Relaxed surfaces of Mo2O3 (R-3c)

Miller indices refer to the conventional cell with roughly a = 5.3 Å, c = 14.4 Å. A slab's termination, or an adsorbate's site, needn't be the most stable one. Unless it was free, the lattice is the bulk crystal's, which may come from another functional.

A (0001) slab with NH3 added as an adsorbate (H3Mo24NO36), relaxed in r2SCAN+U with the first 18 atoms held:
64
Lattice="0 9.1677 0 -7.9395 4.5838 0 0 0 24.1446" pbc="T T F"
Mo -0.003 0.004 6.691
Mo -2.65 4.586 6.686
Mo -5.298 9.172 6.69
O -1.001 1.604 7.097
O -3.544 2.926 7.099
O -6.057 4.646 7.088
O -0.765 4.645 7.09
O -3.646 6.187 7.097
O -6.189 7.51 7.096
O -0.897 7.511 7.098
O -3.412 9.23 7.09
O -6.296 10.772 7.095
Mo -5.301 3.061 8.222
Mo -0.006 3.06 8.223
Mo -2.654 7.645 8.222
Mo -5.299 6.113 8.435
Mo -0.008 6.114 8.437
Mo -2.653 10.698 8.436
O -1.681 3.061 9.582
O -4.458 4.508 9.581
O -7.111 6.19 9.575
O -1.817 6.196 9.577
O -4.326 7.638 9.584
O -7.106 9.092 9.578
O -1.816 9.092 9.584
O -4.469 10.77 9.575
O -6.979 12.228 9.58
Mo -0.006 0.005 10.663
Mo -2.648 4.589 10.662
Mo -5.303 9.163 10.663
Mo -0.002 3.06 10.984
Mo -2.653 7.643 10.986
Mo -5.301 12.223 10.984
O -3.489 3.142 12.048
O -0.83 1.458 12.074
O -6.273 4.581 12.068
O -0.97 4.59 12.071
O -3.495 6.038 12.075
O -6.137 7.702 12.07
O -0.842 7.722 12.072
O -3.624 9.172 12.065
O -6.135 10.614 12.06
Mo -2.662 1.551 13.201
Mo -5.301 6.095 13.221
Mo -7.925 10.708 13.218
Mo -2.671 4.578 13.422
Mo -5.299 9.176 13.422
Mo -0.002 9.164 13.426
O -4.35 10.687 14.441
O -4.42 4.649 14.519
O -7.178 12.174 14.55
O -1.927 3.007 14.59
O -1.653 6.031 14.556
O -6.971 6.072 14.566
O -4.548 7.575 14.575
O -7.041 9.341 14.591
O -1.765 9.319 14.56
Mo -0.037 3.108 14.89
Mo -2.65 7.643 14.895
Mo -5.338 12.223 15.232
H -6.492 5.286 16.116
N -6.207 4.534 16.76
H -7.034 4.215 17.25
H -5.56 4.921 17.436
